Relaxed surfaces of LuPt2Ge (Pnma)

Miller indices refer to the conventional cell with roughly a = 7.3 Å, b = 7.0 Å, c = 5.5 Å. A slab's termination, or an adsorbate's site, needn't be the most stable one. Unless it was free, the lattice is the bulk crystal's, which may come from another functional.

A (201) slab (12 Ge, 12 Lu and 24 Pt atoms), relaxed in RPBE:
48
Lattice="7.1602 0 0 0 13.4628 0 0 0 24.2192" pbc="T T F"
Ge 1.79 0.848 7.41
Pt 3.933 1.97 7.836
Pt 6.807 1.97 7.836
Lu 1.79 3.892 8.411
Ge 5.37 11.207 8.449
Pt 0.371 12.562 8.555
Pt 3.209 12.562 8.555
Lu 1.79 10.058 8.922
Ge 5.37 3.698 9.056
Ge 1.79 7.024 9.114
Lu 5.37 8.368 9.543
Pt 3.905 5.698 9.671
Pt 6.835 5.698 9.671
Lu 5.37 0.608 9.946
Pt 0.319 2.791 10.561
Pt 3.261 2.791 10.561
Pt 3.938 10.698 10.664
Pt 6.802 10.698 10.664
Lu 1.79 12.962 11.049
Pt 0.359 7.92 11.5
Pt 3.221 7.92 11.5
Ge 5.37 6.49 11.724
Lu 1.79 5.239 11.764
Ge 1.79 10.015 11.894
Ge 5.37 12.162 12.325
Ge 1.79 2.225 12.496
Lu 5.37 3.475 12.456
Pt 3.939 0.795 12.719
Pt 6.801 0.795 12.719
Lu 5.37 9.216 13.17
Pt 0.358 11.48 13.555
Pt 3.222 11.48 13.555
Pt 3.899 5.924 13.658
Pt 6.841 5.924 13.658
Lu 1.79 8.107 14.273
Pt 0.325 3.016 14.548
Pt 3.255 3.016 14.548
Lu 1.79 0.347 14.676
Ge 5.37 1.691 15.105
Ge 1.79 5.016 15.163
Lu 5.37 12.12 15.297
Pt 3.951 9.615 15.664
Pt 6.789 9.615 15.664
Lu 5.37 4.823 15.809
Ge 1.79 10.971 15.77
Pt 0.353 6.745 16.383
Pt 3.227 6.745 16.383
Ge 5.37 7.867 16.809

A (201) slab with H added as an adsorbate (12 Ge, 1 H, 12 Lu and 24 Pt atoms), relaxed in RPBE with the first 24 atoms held:
49
Lattice="7.1602 0 0 0 13.4628 0 0 0 24.2192" pbc="T T F"
Ge 1.79 0.848 6.16
Pt 3.933 1.97 6.586
Pt 6.807 1.97 6.586
Lu 1.79 3.892 7.161
Ge 5.37 11.207 7.199
Pt 0.371 12.562 7.305
Pt 3.209 12.562 7.305
Lu 1.79 10.058 7.672
Ge 5.37 3.698 7.806
Ge 1.79 7.024 7.864
Lu 5.37 8.368 8.293
Pt 3.905 5.698 8.421
Pt 6.835 5.698 8.421
Lu 5.37 0.608 8.696
Pt 0.319 2.791 9.311
Pt 3.261 2.791 9.311
Pt 3.938 10.698 9.414
Pt 6.802 10.698 9.414
Lu 1.79 12.962 9.799
Pt 0.359 7.92 10.25
Pt 3.221 7.92 10.25
Lu 1.79 5.239 10.514
Ge 5.37 6.49 10.474
Ge 1.79 10.015 10.644
Ge 5.37 12.17 11.061
Ge 1.79 2.223 11.244
Lu 5.37 3.475 11.203
Pt 3.938 0.8 11.475
Pt 6.803 0.8 11.475
Lu 5.37 9.22 11.907
Pt 0.359 11.503 12.289
Pt 3.221 11.503 12.289
Pt 3.899 5.93 12.409
Pt 6.842 5.93 12.409
Lu 1.79 8.034 13.003
Pt 0.324 3.023 13.299
Pt 3.256 3.023 13.299
Lu 1.79 0.378 13.446
Ge 5.37 1.7 13.862
Ge 1.79 4.985 13.987
Lu 5.37 12.147 14.019
Pt 3.974 9.625 14.424
Pt 6.767 9.625 14.424
Ge 1.79 10.856 14.381
Lu 5.37 4.829 14.561
Pt 0.344 6.746 15.128
Pt 3.236 6.746 15.128
H 1.79 12.311 15.217
Ge 5.37 7.87 15.596

A (201) slab with H added as an adsorbate (12 Ge, 1 H, 12 Lu and 24 Pt atoms), relaxed in RPBE with the first 24 atoms held:
49
Lattice="7.1602 0 0 0 13.4628 0 0 0 24.2192" pbc="T T F"
Ge 1.79 0.848 6.16
Pt 3.933 1.97 6.586
Pt 6.807 1.97 6.586
Lu 1.79 3.892 7.161
Ge 5.37 11.207 7.199
Pt 0.371 12.562 7.305
Pt 3.209 12.562 7.305
Lu 1.79 10.058 7.672
Ge 5.37 3.698 7.806
Ge 1.79 7.024 7.864
Lu 5.37 8.368 8.293
Pt 3.905 5.698 8.421
Pt 6.835 5.698 8.421
Lu 5.37 0.608 8.696
Pt 0.319 2.791 9.311
Pt 3.261 2.791 9.311
Pt 3.938 10.698 9.414
Pt 6.802 10.698 9.414
Lu 1.79 12.962 9.799
Pt 0.359 7.92 10.25
Pt 3.221 7.92 10.25
Lu 1.79 5.239 10.514
Ge 5.37 6.49 10.474
Ge 1.79 10.015 10.644
Ge 5.37 12.15 11.08
Ge 1.788 2.212 11.242
Lu 5.37 3.477 11.204
Pt 3.94 0.789 11.454
Pt 6.8 0.787 11.454
Lu 5.371 9.199 11.916
Pt 0.359 11.48 12.31
Pt 3.223 11.479 12.312
Pt 3.92 5.974 12.457
Pt 6.824 5.98 12.454
Lu 1.786 8.128 13.027
Pt 0.32 3.003 13.298
Pt 3.252 3.006 13.294
Lu 1.79 0.337 13.423
Ge 5.365 1.662 13.83
Ge 1.787 5.041 13.778
Lu 5.373 12.102 14.054
Pt 3.95 9.612 14.402
Pt 6.788 9.613 14.407
Ge 1.788 10.993 14.543
Lu 5.368 4.763 14.58
Pt 0.388 6.712 15.162
Pt 3.174 6.713 15.174
Ge 5.365 7.779 15.416
H 1.765 6.817 16.284

A (201) slab with O2H added as an adsorbate (12 Ge, 1 H, 12 Lu, 2 O and 24 Pt atoms), relaxed in RPBE with the first 24 atoms held:
51
Lattice="7.1602 0 0 0 13.4628 0 0 0 24.2192" pbc="T T F"
Ge 1.79 0.848 6.16
Pt 3.933 1.97 6.586
Pt 6.807 1.97 6.586
Lu 1.79 3.892 7.161
Ge 5.37 11.207 7.199
Pt 0.371 12.562 7.305
Pt 3.209 12.562 7.305
Lu 1.79 10.058 7.672
Ge 5.37 3.698 7.806
Ge 1.79 7.024 7.864
Lu 5.37 8.368 8.293
Pt 3.905 5.698 8.421
Pt 6.835 5.698 8.421
Lu 5.37 0.608 8.696
Pt 0.319 2.791 9.311
Pt 3.261 2.791 9.311
Pt 3.938 10.698 9.414
Pt 6.802 10.698 9.414
Lu 1.79 12.962 9.799
Pt 0.359 7.92 10.25
Pt 3.221 7.92 10.25
Lu 1.79 5.239 10.514
Ge 5.37 6.49 10.474
Ge 1.79 10.015 10.644
Ge 5.368 12.159 11.132
Ge 1.81 2.187 11.246
Lu 5.382 3.514 11.153
Pt 6.813 0.811 11.449
Pt 3.953 0.793 11.471
Lu 5.366 9.234 11.914
Pt 3.18 11.483 12.286
Pt 6.841 5.933 12.407
Pt 3.9 5.95 12.408
Pt 0.341 11.574 12.374
Lu 1.766 8.033 12.98
Pt 0.448 3.074 13.225
Pt 3.379 3.077 13.242
Lu 1.928 0.401 13.581
Ge 5.526 1.754 13.731
Ge 1.842 5.014 13.956
Lu 5.159 12.204 14.176
Pt 3.895 9.537 14.388
Pt 6.704 9.623 14.412
Ge 1.736 10.769 14.419
Lu 5.397 4.831 14.557
Pt 0.36 6.735 15.135
Pt 3.243 6.747 15.142
O 3.309 13.081 15.193
Ge 5.382 7.867 15.598
O 3.654 0.607 16.31
H 3.265 0.115 17.06

A (201) slab with O2H added as an adsorbate (12 Ge, 1 H, 12 Lu, 2 O and 24 Pt atoms), relaxed in RPBE with the first 24 atoms held:
51
Lattice="7.1602 0 0 0 13.4628 0 0 0 24.2192" pbc="T T F"
Ge 1.79 0.848 6.16
Pt 3.933 1.97 6.586
Pt 6.807 1.97 6.586
Lu 1.79 3.892 7.161
Ge 5.37 11.207 7.199
Pt 0.371 12.562 7.305
Pt 3.209 12.562 7.305
Lu 1.79 10.058 7.672
Ge 5.37 3.698 7.806
Ge 1.79 7.024 7.864
Lu 5.37 8.368 8.293
Pt 3.905 5.698 8.421
Pt 6.835 5.698 8.421
Lu 5.37 0.608 8.696
Pt 0.319 2.791 9.311
Pt 3.261 2.791 9.311
Pt 3.938 10.698 9.414
Pt 6.802 10.698 9.414
Lu 1.79 12.962 9.799
Pt 0.359 7.92 10.25
Pt 3.221 7.92 10.25
Lu 1.79 5.239 10.514
Ge 5.37 6.49 10.474
Ge 1.79 10.015 10.644
Ge 5.375 12.167 11.121
Lu 5.359 3.518 11.153
Ge 1.757 2.177 11.251
Pt 3.932 0.827 11.44
Pt 6.789 0.793 11.523
Lu 5.374 9.243 11.916
Pt 0.41 11.463 12.256
Pt 3.895 5.959 12.406
Pt 6.842 5.956 12.409
Pt 3.254 11.592 12.386
Lu 1.806 8.052 12.979
Pt 3.122 3.122 13.189
Pt 0.182 3.09 13.262
Lu 1.716 0.403 13.631
Ge 5.174 1.785 13.755
Ge 1.72 5.035 13.96
Lu 5.594 12.251 14.138
Pt 4.033 9.646 14.405
Pt 6.836 9.574 14.401
Ge 1.839 10.782 14.415
Lu 5.327 4.861 14.558
Pt 0.32 6.774 15.136
Pt 3.207 6.757 15.134
O 0.273 13.145 15.18
H 0.075 1.653 15.374
Ge 5.345 7.895 15.601
O 0.727 0.998 15.766
